Relaxed structures from a DFT study of the reaction O-Ru(EtCp)* + H2O + H2O → O-Ru(OH)* + EtCpH + H2O (co-reactant's ligand exchange; following O-H* + Ru(EtCp)(dmpd) → O-Ru(EtCp)* + Hdmpd; the grafted Ru is bonded to one O and one OH of the surface; dmpd = 2,4-dimethylpentadienyl) on α-cristobalite SiO2(101) with 4.9 single silanols per nm²

They can include metastable forms and reference structures, such as a clean host or a free molecule. Learned potentials proposed many of the starting structures, and made any amorphous part.

A slab (H16O65RuSi32), relaxed in r2SCAN+rVV10 with the first 40 atoms held:
114
Lattice="12.8567 0 0 -2.0524 12.6918 0 0 0 25" pbc="T T F"
H 7.08 2.814 6
H 3.353 5.987 6
H -0.375 9.16 6
H 8.755 12.333 6
H 1.73 0.184 6.474
H 10.859 3.357 6.474
H 7.132 6.53 6.474
H 3.405 9.703 6.474
O 5.86 1.102 7.332
O 2.133 4.275 7.332
O 11.262 7.448 7.332
O 7.535 10.621 7.332
Si 6.589 2.542 7.355
Si 2.862 5.715 7.355
Si -0.866 8.888 7.355
Si 8.264 12.061 7.355
Si 2.254 0.295 7.843
O 9.267 0.518 7.774
Si 11.383 3.467 7.843
O 5.539 3.691 7.774
Si 7.656 6.64 7.843
O 1.812 6.864 7.774
Si 3.929 9.813 7.843
O 10.941 10.037 7.774
O 0 2.816 7.898
O 9.129 5.989 7.898
O 5.402 9.162 7.898
O 1.675 12.335 7.898
Si 5.232 0.017 8.345
O 2.383 1.84 8.29
Si 1.505 3.19 8.345
O 11.512 5.013 8.29
Si 10.634 6.363 8.345
O 7.785 8.186 8.29
Si 6.907 9.536 8.345
O 4.058 11.358 8.29
O 7.806 2.577 8.414
O 4.078 5.75 8.414
O 0.351 8.923 8.414
O 9.481 12.096 8.414
Si 1.648 8.071 8.839
Si 9.104 1.717 8.861
O 10.407 2.674 8.862
Si 5.38 4.896 8.86
O 6.683 5.848 8.863
O 2.956 9.015 8.868
Si 10.779 11.238 8.852
O -0.776 12.194 8.862
O 5.241 0.633 9.833
O 1.523 3.823 9.83
O 10.644 7.004 9.825
O 6.977 10.152 9.822
O 1.408 7.509 10.337
O 10.592 10.656 10.347
O 8.913 1.155 10.363
O 5.19 4.4 10.39
Si 6.25 9.981 11.241
Si 4.581 0.435 11.289
O 0.043 2.186 11.257
Si 0.846 3.591 11.273
O 9.202 5.337 11.253
Si 9.966 6.766 11.265
O 5.436 8.569 11.26
O 1.642 11.767 11.309
O 5.257 11.23 11.421
O 3.625 1.705 11.583
O -0.147 4.827 11.597
O 8.941 7.968 11.6
Si 9.348 1.34 11.917
Si 5.638 4.615 11.936
Si 1.898 7.705 11.854
Si 11.048 10.868 11.887
O 3.364 7.079 12.069
O -0.339 10.246 12.149
O 10.838 0.764 12.161
O 7.104 4.008 12.195
O 2.085 9.298 12.223
O 9.44 2.91 12.301
O -1.692 12.439 12.251
O 5.737 0.406 12.411
Si 12.387 1.128 12.386
O 1.995 3.608 12.413
Si 8.668 4.32 12.407
O 5.742 6.182 12.361
O 11.13 6.796 12.391
Si 4.877 7.538 12.369
O 7.384 9.961 12.393
Si 1.181 10.707 12.452
Si -0.404 5.941 12.745
Si 8.708 9.097 12.746
Si 5.001 12.185 12.724
O 8.309 0.53 12.848
Si 3.347 2.783 12.755
O 0.852 6.969 12.837
O 9.979 10.096 12.822
O 4.573 3.833 12.868
O 4.88 8.305 13.843
O -0.223 1.798 13.853
O 8.923 5.022 13.857
O 1.58 11.109 13.946
Ru 3.252 9.911 13.97
O 4.819 11.242 14.001
H 0.681 1.738 14.189
O 3.026 2.02 14.158
H 9.83 4.986 14.189
O -0.732 5.218 14.165
O 8.386 8.384 14.169
H 5.733 8.637 14.161
H 3.479 1.186 14.325
H -0.346 4.35 14.327
H 8.659 7.468 14.286
H 4.346 11.082 15.66
O 3.669 10.419 15.952
H 2.899 10.925 16.243

A slab (H16O65RuSi32, net moment 4 μB), relaxed in r2SCAN+rVV10 with the first 40 atoms held:
114
Lattice="12.8567 0 0 -2.0524 12.6918 0 0 0 25" pbc="T T F"
H 7.08 2.814 6
H 3.353 5.987 6
H -0.375 9.16 6
H 8.755 12.333 6
H 1.73 0.184 6.474
H 10.859 3.357 6.474
H 7.132 6.53 6.474
H 3.405 9.703 6.474
O 5.86 1.102 7.332
O 2.133 4.275 7.332
O 11.262 7.448 7.332
O 7.535 10.621 7.332
Si 6.589 2.542 7.355
Si 2.862 5.715 7.355
Si -0.866 8.888 7.355
Si 8.264 12.061 7.355
Si 2.254 0.294 7.843
O 9.266 0.518 7.774
Si 11.383 3.467 7.843
O 5.539 3.691 7.774
Si 7.656 6.64 7.843
O 1.812 6.864 7.774
Si 3.929 9.813 7.843
O 10.942 10.037 7.774
O 0 2.816 7.898
O 9.129 5.989 7.898
O 5.402 9.162 7.898
O 1.675 12.335 7.898
Si 5.232 0.017 8.345
O 2.383 1.84 8.29
Si 1.505 3.19 8.345
O 11.512 5.013 8.29
Si 10.634 6.363 8.345
O 7.785 8.186 8.29
Si 6.907 9.536 8.345
O 4.058 11.358 8.29
O 7.806 2.577 8.414
O 4.078 5.75 8.414
O 0.351 8.923 8.414
O 9.48 12.096 8.414
Si 9.107 1.72 8.85
Si 5.38 4.896 8.85
O 10.408 2.675 8.865
O 6.681 5.851 8.862
Si 1.649 8.062 8.851
O 2.95 9.021 8.863
Si 10.776 11.236 8.853
O -0.775 12.191 8.864
O 1.524 3.82 9.828
O 10.664 7.014 9.818
O 6.945 10.191 9.816
O 5.22 0.629 9.853
O 8.918 1.146 10.348
O 1.463 7.442 10.33
O 10.549 10.662 10.344
O 5.213 4.332 10.353
O 9.231 5.334 11.227
O 5.457 8.531 11.193
Si 6.268 9.929 11.248
Si 4.56 0.407 11.313
O 0.095 2.137 11.255
Si 0.86 3.565 11.271
Si 10.002 6.758 11.26
O 1.689 11.709 11.315
O -0.172 4.764 11.606
O 8.969 7.95 11.6
O 5.256 11.141 11.59
O 3.614 1.652 11.721
Si 9.413 1.358 11.875
Si 5.705 4.578 11.877
Si 1.945 7.671 11.859
Si 11.059 10.83 11.873
O -0.343 10.17 12.045
O 10.875 0.725 12.114
O 7.164 3.942 12.14
O 3.425 7.069 12.105
O 5.841 6.147 12.235
O 2.057 9.24 12.185
O 9.537 2.92 12.256
Si 4.958 7.494 12.342
O -1.659 12.393 12.269
O 5.739 0.365 12.449
Si 12.425 1.084 12.377
O 2.017 3.604 12.396
Si 8.716 4.304 12.373
O 11.164 6.78 12.384
O 7.414 9.932 12.386
Si 1.184 10.588 12.397
Si -0.379 5.905 12.741
Si 8.735 9.07 12.749
Si 5.065 12.246 12.748
O 8.343 0.596 12.824
Si 3.378 2.836 12.814
O 4.638 3.846 12.837
O 0.907 6.879 12.818
O 10.003 10.066 12.836
O -0.238 1.756 13.849
O 8.953 4.986 13.834
O 5.165 8.214 13.794
O 1.375 11.117 13.887
H 9.863 4.955 14.162
O -0.746 5.208 14.167
H 6.061 8.163 14.155
O 8.373 8.349 14.163
H 4.923 10.567 14.241
O 4.853 11.53 14.205
H 0.625 1.652 14.265
O 3.108 2.279 14.312
H 8.751 7.478 14.33
H -0.303 4.382 14.387
Ru 2.418 12.481 14.786
H 3.88 2.269 14.921
O 5.177 1.369 15.677
H 6.096 1.486 15.931

A slab (H16O65RuSi32), relaxed in r2SCAN+rVV10 with the first 40 atoms held:
114
Lattice="12.8567 0 0 -2.0524 12.6918 0 0 0 25" pbc="T T F"
H 7.08 2.814 6
H 3.353 5.987 6
H -0.375 9.16 6
H 8.755 12.333 6
H 1.73 0.184 6.474
H 10.859 3.357 6.474
H 7.132 6.53 6.474
H 3.405 9.703 6.474
O 5.86 1.102 7.332
O 2.133 4.275 7.332
O 11.262 7.448 7.332
O 7.535 10.621 7.332
Si 6.589 2.542 7.355
Si 2.862 5.715 7.355
Si -0.866 8.888 7.355
Si 8.264 12.061 7.355
Si 2.254 0.294 7.843
O 9.266 0.518 7.774
Si 11.383 3.467 7.843
O 5.539 3.691 7.774
Si 7.656 6.64 7.843
O 1.812 6.864 7.774
Si 3.929 9.813 7.843
O 10.942 10.037 7.774
O 0 2.816 7.898
O 9.129 5.989 7.898
O 5.402 9.162 7.898
O 1.675 12.335 7.898
Si 5.232 0.017 8.345
O 2.383 1.84 8.29
Si 1.505 3.19 8.345
O 11.512 5.013 8.29
Si 10.634 6.363 8.345
O 7.785 8.186 8.29
Si 6.907 9.536 8.345
O 4.058 11.358 8.29
O 7.806 2.577 8.414
O 4.078 5.75 8.414
O 0.351 8.923 8.414
O 9.48 12.096 8.414
Si 9.112 1.723 8.84
Si 1.646 8.062 8.849
Si 10.773 11.238 8.843
O 10.409 2.681 8.862
Si 5.377 4.892 8.855
O 6.679 5.848 8.863
O 2.951 9.019 8.867
O -0.772 12.184 8.866
O 1.56 3.846 9.815
O 10.66 7.021 9.817
O 6.913 10.147 9.842
O 5.275 0.593 9.863
O 8.967 1.129 10.331
O 1.426 7.465 10.333
O 10.496 10.665 10.322
O 5.196 4.315 10.354
O 0.221 2.1 11.21
O 9.23 5.363 11.234
Si 4.679 0.354 11.345
Si 0.937 3.549 11.268
Si 10.029 6.767 11.277
Si 6.328 9.906 11.326
O 5.512 8.511 11.351
O 1.836 11.638 11.372
O -0.126 4.701 11.641
O 3.675 1.566 11.697
O 9.024 7.966 11.661
O 5.334 11.129 11.706
Si 9.531 1.392 11.823
O -0.299 10.114 11.815
Si 11.104 10.816 11.809
Si 5.732 4.505 11.874
Si 1.954 7.613 11.853
O 3.434 6.991 11.994
O 10.985 0.739 12.064
O 7.203 3.866 12.05
O 9.646 2.958 12.166
O -1.547 12.368 12.215
Si 12.542 1.061 12.337
Si 8.735 4.285 12.34
O 5.845 6.067 12.268
O 2.08 9.173 12.271
Si 1.177 10.508 12.319
O 2.114 3.582 12.376
O 11.218 6.741 12.37
Si 4.945 7.401 12.392
O 7.518 9.937 12.414
O 5.846 0.356 12.479
O 8.478 0.663 12.805
Si 3.428 2.74 12.788
Si -0.352 5.852 12.761
O 0.946 6.817 12.832
Si 8.844 9.094 12.815
O 10.12 10.084 12.849
Si 5.198 12.314 12.79
O 4.71 3.718 12.853
O -0.111 1.725 13.81
O 8.861 4.889 13.836
O 5.095 7.934 13.916
O 1.057 11.072 13.852
H 0.785 1.685 14.173
O 3.046 2.104 14.238
H 9.746 5.063 14.18
O -0.716 5.17 14.191
H 4.397 8.456 14.325
O 8.715 8.47 14.297
O 5.234 11.717 14.325
H -0.363 4.292 14.369
H 7.978 7.882 14.48
H 3.627 1.44 14.621
H 6.035 11.99 14.783
Ru 2.038 10.621 15.322
H 4.438 10.695 15.373
O 3.696 10.252 15.851

A slab (H16O65RuSi32, net moment 4 μB), relaxed in r2SCAN+rVV10 with the first 40 atoms held:
114
Lattice="12.8567 0 0 -2.0524 12.6918 0 0 0 25" pbc="T T F"
H 7.08 2.814 6
H 3.353 5.987 6
H -0.375 9.16 6
H 8.755 12.333 6
H 1.73 0.184 6.474
H 10.859 3.357 6.474
H 7.132 6.53 6.474
H 3.405 9.703 6.474
O 5.86 1.102 7.332
O 2.133 4.275 7.332
O 11.262 7.448 7.332
O 7.535 10.621 7.332
Si 6.589 2.542 7.355
Si 2.862 5.715 7.355
Si -0.866 8.888 7.355
Si 8.264 12.061 7.355
Si 2.254 0.294 7.843
O 9.266 0.518 7.774
Si 11.383 3.467 7.843
O 5.539 3.691 7.774
Si 7.656 6.64 7.843
O 1.812 6.864 7.774
Si 3.929 9.813 7.843
O 10.942 10.037 7.774
O 0 2.816 7.898
O 9.129 5.989 7.898
O 5.402 9.162 7.898
O 1.675 12.335 7.898
Si 5.232 0.017 8.345
O 2.383 1.84 8.29
Si 1.505 3.19 8.345
O 11.512 5.013 8.29
Si 10.634 6.363 8.345
O 7.785 8.186 8.29
Si 6.907 9.536 8.345
O 4.058 11.358 8.29
O 7.806 2.577 8.414
O 4.078 5.75 8.414
O 0.351 8.923 8.414
O 9.48 12.096 8.414
Si 9.107 1.721 8.848
Si 10.776 11.239 8.849
O 10.408 2.677 8.863
Si 5.375 4.888 8.851
O 6.677 5.844 8.865
Si 1.654 8.067 8.857
O 2.953 9.024 8.863
O -0.773 12.189 8.864
O 5.281 0.655 9.826
O 1.538 3.84 9.82
O 10.635 7 9.829
O 6.909 10.164 9.831
O 8.936 1.137 10.345
O 5.159 4.268 10.326
O 10.545 10.675 10.342
O 1.496 7.521 10.374
O 0.084 2.183 11.229
O 1.747 11.68 11.197
Si 4.591 0.4 11.254
Si 0.873 3.597 11.263
O 9.176 5.388 11.296
Si 9.982 6.792 11.291
O 5.479 8.528 11.322
Si 6.276 9.933 11.294
O 3.573 1.605 11.582
O -0.133 4.81 11.603
O 8.994 8.021 11.635
O 5.262 11.154 11.63
Si 9.431 1.387 11.866
Si 5.662 4.479 11.851
Si 1.955 7.715 11.917
Si 11.064 10.884 11.86
O -0.327 10.232 12.018
O 10.89 0.759 12.135
O 7.131 3.849 12.055
O 9.546 2.954 12.214
O 5.783 6.049 12.175
O 3.422 7.12 12.211
O -1.631 12.45 12.23
O 2.051 9.288 12.328
Si 1.185 10.674 12.341
O 5.734 0.4 12.408
Si 12.441 1.133 12.364
O 2.035 3.597 12.391
Si 8.65 4.293 12.375
O 11.166 6.786 12.394
Si 4.998 7.432 12.428
O 7.45 9.993 12.398
Si 3.348 2.719 12.739
Si 5.055 12.315 12.731
O 8.365 0.622 12.821
O 4.623 3.709 12.829
Si -0.374 5.924 12.758
O 0.891 6.934 12.849
Si 8.774 9.139 12.797
O 10.044 10.138 12.859
O -0.186 1.81 13.83
O 1.415 11.367 13.786
O 8.728 4.881 13.879
O 5.432 7.937 13.894
O 3.007 1.963 14.143
H 3.312 1.05 14.223
H 0.722 1.783 14.162
O -0.675 5.2 14.179
H 9.583 5.171 14.217
O 4.794 11.652 14.221
H -0.43 4.272 14.269
O 8.578 8.484 14.258
H 7.719 8.068 14.408
H 4.86 8.378 14.568
H 5.533 11.207 14.651
Ru 2.758 10.405 14.838
O 4.039 9.232 15.725
H 3.757 8.657 16.442
